Relaxed structures from a DFT study of Si on In's site at the In core of the 30° Shockley partial in InP (F-43m)

They can include metastable forms and reference structures, such as a clean host or a free molecule. Learned potentials proposed many of the starting structures, and made any amorphous part.

The defect in the perfect supercell (In287P288Si, charge +1), relaxed in r2SCAN:
576
Lattice="21.7031 -20.4618 0 21.7031 20.4618 0 0 0 16.707" pbc="T T T"
P 21.704 -17.903 -0.001
In 24.117 -17.049 -0.001
P 16.882 -14.5 -0.001
P 24.12 -14.491 -0.001
In 19.293 -13.643 -0.001
In 26.532 -13.637 -0.001
P 12.059 -11.087 0
P 19.296 -11.085 -0.001
In 14.47 -10.233 0
In 21.706 -10.23 -0.001
In 28.95 -10.226 -0.002
P 14.47 -7.675 0
P 21.712 -7.672 -0.001
In 9.645 -6.823 0
In 16.882 -6.821 0
In 24.123 -6.819 -0.001
P 9.645 -4.265 0
P 16.88 -4.263 0
P 24.115 -4.262 0
P 38.584 -4.257 0.008
In 4.825 -3.411 0
In 12.057 -3.412 0
In 19.29 -3.407 0
In 26.522 -3.406 0.001
P 4.823 -0.852 0
P 12.057 -0.853 0
P 26.524 -0.85 0
P 40.992 -0.853 0
P 19.29 -0.848 0.001
In 0.002 0.002 -0.002
In 7.235 0 0
In 14.468 -0.001 0
In 21.701 0.002 0.001
In 28.933 0.003 0.001
P 7.235 2.56 0
P 14.468 2.559 0.001
P 21.702 2.56 0.001
P 28.937 2.558 0
In 9.645 3.41 -0.001
In 16.878 3.413 0.002
In 24.113 3.411 0.001
In 31.352 3.402 -0.001
In 38.584 3.404 -0.001
P 9.646 5.972 0
P 16.878 5.976 0.002
P 24.114 5.969 0.001
P 31.352 5.959 0
In 12.056 6.811 0
In 19.294 6.818 0
In 26.526 6.82 0
In 33.762 6.817 0
P 12.053 9.378 0.008
P 19.293 9.378 0.003
P 26.525 9.378 0.001
In 21.707 10.23 0
In 28.939 10.228 0
P 21.696 12.788 0.002
P 28.935 12.786 0.001
In 24.112 13.642 0.002
P 24.114 16.199 0
In 19.302 17.057 -0.001
In 34.941 -6.802 2.048
In 20.501 -17.049 2.088
P 20.502 -14.492 2.088
P 27.731 -14.495 2.088
In 15.676 -13.644 2.087
In 22.913 -13.639 2.087
P 15.677 -11.086 2.087
P 22.917 -11.08 2.086
P 30.14 -11.087 2.09
In 10.853 -10.234 2.089
In 18.089 -10.232 2.087
In 25.328 -10.228 2.086
P 10.851 -7.675 2.089
P 18.091 -7.673 2.088
P 25.348 -7.67 2.079
P 32.555 -7.683 2.094
In 13.264 -6.822 2.089
In 20.502 -6.819 2.088
In 27.764 -6.82 2.072
P 6.028 -4.265 2.088
P 13.263 -4.264 2.089
P 20.497 -4.26 2.089
P 27.736 -4.264 2.084
P 34.976 -4.259 2.094
In 8.44 -3.412 2.088
In 15.675 -3.411 2.089
In 22.908 -3.408 2.089
In 30.139 -3.406 2.095
In 37.387 -3.398 2.099
P 1.203 -0.854 2.087
P 8.44 -0.853 2.088
P 15.674 -0.852 2.089
P 22.908 -0.851 2.09
P 30.147 -0.854 2.084
P 37.381 -0.848 2.09
In 3.617 -0.001 2.088
In 10.851 0 2.088
In 18.084 0.004 2.09
In 25.318 0.002 2.09
In 32.566 -0.029 2.072
In 39.795 0.005 2.091
P 32.563 2.532 2.079
P 3.616 2.557 2.088
P 10.851 2.56 2.087
P 18.083 2.564 2.091
P 25.319 2.559 2.09
P 39.792 2.56 2.088
In 6.027 3.408 2.089
In 13.262 3.41 2.088
In 20.496 3.412 2.09
In 27.731 3.411 2.089
In 34.968 3.403 2.086
P 13.261 5.973 2.088
P 20.495 5.971 2.091
P 27.732 5.968 2.09
P 34.968 5.96 2.086
In 8.438 6.815 2.091
In 22.909 6.82 2.09
In 30.145 6.816 2.088
In 15.662 6.851 2.074
P 15.649 9.428 2.055
P 22.906 9.379 2.09
P 30.144 9.373 2.089
In 10.844 10.219 2.1
In 18.077 10.238 2.08
In 25.32 10.23 2.09
P 18.032 12.796 2.055
P 25.314 12.788 2.09
In 20.465 13.642 2.073
In 27.729 13.639 2.09
P 20.492 16.198 2.088
In 22.909 17.051 2.088
P 14.457 12.797 4.14
P 21.705 -17.903 4.177
In 24.116 -17.051 4.177
P 16.884 -14.493 4.176
P 24.115 -14.494 4.177
In 19.296 -13.639 4.176
In 26.526 -13.643 4.177
P 12.06 -11.088 4.176
P 19.297 -11.082 4.176
P 26.527 -11.084 4.177
In 14.471 -10.233 4.176
In 21.709 -10.229 4.175
In 28.935 -10.234 4.179
P 14.472 -7.674 4.177
P 21.716 -7.671 4.173
P 28.943 -7.675 4.176
In 9.643 -6.824 4.178
In 16.885 -6.821 4.178
In 24.13 -6.82 4.17
In 31.347 -6.818 4.185
P 9.645 -4.265 4.177
P 16.881 -4.262 4.178
P 24.118 -4.263 4.175
P 31.351 -4.263 4.177
P 38.586 -4.26 4.18
In 4.821 -3.413 4.176
In 12.057 -3.412 4.177
In 19.291 -3.406 4.178
In 26.527 -3.411 4.176
In 33.758 -3.408 4.184
P 4.821 -0.855 4.176
P 12.056 -0.852 4.176
P 26.53 -0.854 4.175
P 33.766 -0.856 4.176
P 40.997 -0.85 4.178
P 19.29 -0.847 4.18
In 0.004 0.002 4.177
In 7.233 -0.003 4.176
In 14.467 0.001 4.176
In 21.702 0.002 4.179
In 28.939 0 4.176
In 36.175 0.005 4.179
P 7.233 2.555 4.177
P 14.467 2.561 4.176
P 21.701 2.561 4.18
P 28.941 2.555 4.175
P 36.175 2.559 4.176
In 9.644 3.405 4.177
In 16.873 3.427 4.172
In 24.113 3.412 4.179
In 31.356 3.397 4.17
In 38.587 3.413 4.177
P 9.643 5.965 4.178
P 16.866 5.993 4.166
P 24.112 5.97 4.179
P 31.354 5.956 4.173
In 12.053 6.815 4.178
In 19.285 6.827 4.174
In 26.525 6.82 4.178
In 33.763 6.817 4.175
P 12.056 9.375 4.18
P 19.278 9.388 4.171
P 26.523 9.378 4.179
In 14.46 10.238 4.172
In 21.694 10.234 4.173
In 28.938 10.226 4.179
P 21.675 12.792 4.166
P 28.932 12.785 4.179
In 16.87 13.647 4.171
In 24.097 13.64 4.172
P 24.11 16.198 4.176
In 19.296 17.057 4.178
In 20.501 -17.049 6.265
P 20.499 -14.493 6.265
P 27.73 -14.496 6.265
In 15.678 -13.64 6.265
In 22.91 -13.641 6.265
P 15.679 -11.083 6.265
P 22.911 -11.083 6.265
P 30.141 -11.087 6.265
In 10.854 -10.235 6.265
In 18.091 -10.23 6.265
In 25.321 -10.232 6.265
P 10.852 -7.677 6.265
P 18.096 -7.672 6.265
P 25.327 -7.674 6.265
P 32.559 -7.678 6.265
In 13.264 -6.822 6.265
In 20.51 -6.82 6.265
In 27.733 -6.82 6.265
In 34.965 -6.819 6.265
P 6.025 -4.266 6.265
P 13.263 -4.263 6.265
P 20.501 -4.261 6.265
P 27.734 -4.263 6.265
P 34.972 -4.265 6.265
In 8.438 -3.414 6.265
In 15.675 -3.409 6.265
In 22.911 -3.411 6.265
In 30.141 -3.407 6.265
In 37.381 -3.402 6.265
P 1.206 -0.853 6.265
P 8.438 -0.855 6.265
P 22.912 -0.853 6.265
P 30.146 -0.853 6.265
P 15.673 -0.849 6.265
P 37.382 -0.849 6.265
In 3.619 -0.001 6.265
In 10.85 -0.003 6.265
In 18.081 0.013 6.265
In 25.323 -0.001 6.265
In 32.556 0 6.265
In 39.794 0.005 6.265
P 3.617 2.557 6.265
P 10.85 2.556 6.265
P 18.076 2.576 6.265
P 25.323 2.557 6.265
P 32.56 2.554 6.265
P 39.792 2.56 6.265
In 6.028 3.407 6.265
In 13.26 3.408 6.265
In 20.492 3.417 6.265
In 27.734 3.409 6.265
In 34.97 3.412 6.265
P 13.261 5.968 6.265
P 20.488 5.978 6.265
P 27.734 5.966 6.265
P 34.97 5.968 6.265
In 8.437 6.815 6.265
In 15.667 6.83 6.265
In 22.903 6.825 6.265
In 30.149 6.81 6.265
P 15.664 9.392 6.265
P 22.897 9.384 6.265
P 30.146 9.369 6.265
In 10.845 10.226 6.265
In 18.079 10.235 6.265
In 25.313 10.232 6.265
P 18.069 12.793 6.265
P 25.3 12.789 6.265
In 20.486 13.644 6.265
In 27.719 13.637 6.265
P 20.496 16.2 6.265
In 22.91 17.053 6.265
In 31.347 -6.818 8.345
P 38.586 -4.26 8.35
In 33.758 -3.408 8.345
P 21.705 -17.903 8.354
In 24.116 -17.051 8.354
P 16.884 -14.493 8.354
P 24.115 -14.494 8.354
In 19.296 -13.639 8.354
In 26.526 -13.643 8.353
P 12.06 -11.088 8.354
P 19.297 -11.082 8.355
P 26.527 -11.084 8.354
In 14.471 -10.233 8.354
In 21.709 -10.229 8.355
In 28.935 -10.234 8.351
P 14.472 -7.674 8.353
P 21.717 -7.671 8.357
P 28.943 -7.675 8.355
In 9.643 -6.824 8.352
In 16.885 -6.821 8.353
In 24.13 -6.82 8.36
P 9.645 -4.265 8.353
P 16.881 -4.262 8.353
P 24.118 -4.263 8.355
P 31.351 -4.263 8.353
In 4.821 -3.413 8.354
In 12.057 -3.412 8.353
In 19.291 -3.406 8.352
In 26.527 -3.411 8.355
P 4.821 -0.855 8.354
P 12.056 -0.852 8.354
P 26.53 -0.854 8.355
P 33.766 -0.856 8.354
P 40.997 -0.85 8.353
P 19.29 -0.847 8.351
In 0.004 0.002 8.354
In 7.233 -0.003 8.354
In 14.468 0.001 8.354
In 21.702 0.002 8.351
In 28.939 0 8.354
In 36.175 0.005 8.351
P 7.233 2.555 8.354
P 14.467 2.561 8.354
P 21.701 2.561 8.351
P 28.941 2.556 8.355
P 36.175 2.559 8.354
In 9.644 3.405 8.354
In 16.873 3.427 8.358
In 24.113 3.412 8.351
In 31.356 3.397 8.36
In 38.587 3.413 8.353
P 9.643 5.965 8.353
P 16.866 5.993 8.364
P 24.112 5.97 8.351
P 31.354 5.956 8.357
In 12.053 6.815 8.352
In 19.285 6.827 8.356
In 26.525 6.82 8.352
In 33.763 6.817 8.355
P 12.056 9.375 8.35
P 19.278 9.388 8.359
P 26.523 9.378 8.351
In 14.46 10.238 8.358
In 21.695 10.234 8.356
In 28.938 10.226 8.351
P 14.457 12.797 8.389
P 21.675 12.792 8.364
P 28.932 12.785 8.351
In 16.871 13.647 8.358
In 24.097 13.64 8.358
P 24.11 16.198 8.354
In 19.296 17.057 8.352
In 20.501 -17.049 10.442
P 20.502 -14.492 10.443
P 27.731 -14.495 10.442
In 15.676 -13.644 10.443
In 22.913 -13.639 10.443
P 15.677 -11.086 10.443
P 22.917 -11.08 10.444
P 30.14 -11.087 10.44
In 10.853 -10.233 10.442
In 18.089 -10.232 10.443
In 25.328 -10.228 10.445
P 10.851 -7.675 10.441
P 18.091 -7.673 10.442
P 32.555 -7.683 10.436
In 13.264 -6.822 10.441
In 20.502 -6.819 10.443
P 6.028 -4.265 10.442
P 13.263 -4.264 10.442
P 20.497 -4.26 10.441
P 27.736 -4.264 10.446
P 34.977 -4.259 10.436
In 8.44 -3.412 10.442
In 15.675 -3.411 10.441
In 22.907 -3.408 10.441
In 30.139 -3.406 10.435
In 37.387 -3.398 10.43
P 1.203 -0.854 10.443
P 8.44 -0.853 10.442
P 15.674 -0.851 10.441
P 22.908 -0.851 10.441
P 30.147 -0.854 10.446
P 37.381 -0.848 10.44
In 3.617 -0.001 10.443
In 10.851 0 10.442
In 18.084 0.004 10.44
In 25.318 0.002 10.44
In 39.795 0.005 10.44
P 3.616 2.557 10.443
P 10.851 2.56 10.443
P 18.083 2.564 10.44
P 25.319 2.559 10.44
P 39.792 2.56 10.442
In 6.027 3.408 10.442
In 13.263 3.411 10.443
In 20.496 3.412 10.44
In 27.731 3.411 10.441
In 34.968 3.404 10.445
P 13.261 5.973 10.442
P 20.495 5.971 10.44
P 27.732 5.968 10.441
P 34.968 5.961 10.444
In 8.438 6.815 10.439
In 22.909 6.82 10.44
In 30.145 6.816 10.442
P 22.906 9.379 10.44
P 30.144 9.374 10.441
In 10.844 10.219 10.431
In 18.077 10.237 10.45
In 25.32 10.23 10.441
P 25.314 12.788 10.44
In 27.729 13.639 10.441
P 20.492 16.198 10.442
In 22.909 17.051 10.442
P 25.348 -7.67 10.451
In 27.764 -6.82 10.458
In 34.941 -6.802 10.481
In 32.566 -0.029 10.458
P 32.563 2.532 10.451
In 15.662 6.851 10.457
P 15.649 9.428 10.474
P 18.032 12.796 10.474
In 20.465 13.642 10.457
P 21.704 -17.903 12.531
In 24.117 -17.049 12.531
P 16.882 -14.5 12.531
P 24.121 -14.49 12.532
In 19.293 -13.643 12.531
In 26.532 -13.637 12.532
P 12.059 -11.087 12.53
P 19.296 -11.085 12.531
P 26.54 -11.077 12.533
In 14.47 -10.233 12.53
In 21.706 -10.23 12.531
In 28.95 -10.226 12.532
P 14.47 -7.675 12.53
P 21.712 -7.672 12.531
In 9.645 -6.823 12.53
In 16.883 -6.821 12.53
In 24.123 -6.819 12.531
In 31.41 -6.801 12.532
P 9.645 -4.265 12.53
P 16.88 -4.263 12.53
P 24.115 -4.262 12.53
P 31.344 -4.258 12.535
P 38.584 -4.257 12.522
In 33.763 -3.472 12.532
In 4.825 -3.411 12.53
In 12.057 -3.412 12.53
In 19.291 -3.408 12.53
In 26.522 -3.406 12.529
P 4.823 -0.852 12.531
P 12.057 -0.853 12.53
P 26.524 -0.85 12.53
P 40.993 -0.853 12.53
P 19.29 -0.848 12.53
In 0.002 0.002 12.532
In 7.235 0 12.531
In 14.468 -0.001 12.53
In 21.701 0.002 12.529
In 28.933 0.003 12.529
In 36.173 -0.012 12.532
P 36.173 2.543 12.533
P 7.235 2.56 12.53
P 14.468 2.559 12.53
P 21.702 2.56 12.529
P 28.937 2.558 12.53
In 9.645 3.41 12.532
In 16.878 3.413 12.528
In 24.113 3.411 12.529
In 31.352 3.402 12.531
In 38.584 3.404 12.531
P 9.646 5.972 12.53
P 16.878 5.976 12.528
P 24.114 5.969 12.529
P 31.352 5.959 12.53
In 12.056 6.811 12.531
In 19.294 6.818 12.53
In 26.526 6.82 12.53
In 33.762 6.817 12.531
P 12.053 9.378 12.522
P 19.293 9.378 12.527
P 26.525 9.378 12.529
In 21.707 10.23 12.53
In 28.939 10.228 12.53
P 21.696 12.788 12.528
P 28.935 12.786 12.53
In 24.112 13.642 12.529
P 24.114 16.199 12.53
In 19.302 17.057 12.53
P 28.998 -7.667 12.554
P 33.776 -0.91 12.553
In 14.44 10.257 12.579
In 16.849 13.662 12.578
P 14.35 12.874 12.73
In 20.491 -17.062 14.619
P 20.496 -14.502 14.619
P 27.751 -14.475 14.619
In 15.676 -13.644 14.619
In 22.908 -13.644 14.619
P 15.677 -11.086 14.619
P 22.914 -11.084 14.619
P 30.188 -11.038 14.619
In 10.852 -10.233 14.619
In 18.088 -10.231 14.619
In 25.325 -10.23 14.619
P 10.851 -7.676 14.619
P 18.09 -7.673 14.619
P 25.337 -7.672 14.619
P 32.792 -7.589 14.619
In 13.264 -6.822 14.619
In 20.502 -6.819 14.619
In 27.746 -6.817 14.619
Si 34.967 -6.82 14.618
P 34.967 -4.513 14.618
P 6.028 -4.265 14.619
P 13.263 -4.264 14.619
P 20.497 -4.261 14.619
P 27.728 -4.261 14.619
In 37.376 -3.471 14.618
In 8.441 -3.412 14.619
In 15.674 -3.411 14.619
In 22.907 -3.408 14.619
In 30.129 -3.4 14.618
P 8.44 -0.853 14.619
P 15.674 -0.852 14.619
P 22.907 -0.851 14.619
P 37.352 -0.908 14.618
P 1.209 -0.849 14.619
P 30.141 -0.849 14.618
In 3.622 0.006 14.619
In 10.851 -0.002 14.619
In 18.084 0.004 14.619
In 25.317 0.003 14.618
In 32.557 -0.014 14.619
In 39.772 -0.026 14.618
P 32.559 2.542 14.619
P 39.78 2.535 14.619
P 3.625 2.566 14.619
P 10.851 2.558 14.619
P 18.083 2.564 14.619
P 25.319 2.559 14.619
In 6.037 3.423 14.619
In 13.262 3.405 14.619
In 20.497 3.41 14.619
In 27.73 3.411 14.618
In 34.968 3.405 14.619
P 13.263 5.968 14.619
P 20.497 5.969 14.619
P 27.732 5.968 14.619
P 34.968 5.961 14.619
In 8.46 6.848 14.619
In 15.674 6.813 14.619
In 22.91 6.82 14.618
In 30.145 6.816 14.618
P 15.683 9.38 14.618
P 22.909 9.378 14.618
P 30.144 9.374 14.619
In 18.1 10.222 14.618
In 25.322 10.23 14.618
In 10.909 10.255 14.619
P 18.089 12.782 14.618
P 25.314 12.788 14.619
In 20.506 13.646 14.618
In 27.73 13.639 14.619
P 20.499 16.201 14.618
In 22.915 17.056 14.619
P 14.35 12.874 16.507
P 26.54 -11.077 16.704
P 28.998 -7.667 16.684
In 31.41 -6.801 16.705
P 31.344 -4.258 16.702
In 33.763 -3.473 16.705
P 33.776 -0.91 16.684
In 36.173 -0.012 16.705
P 36.173 2.543 16.704
In 14.44 10.256 16.658
In 16.848 13.662 16.658
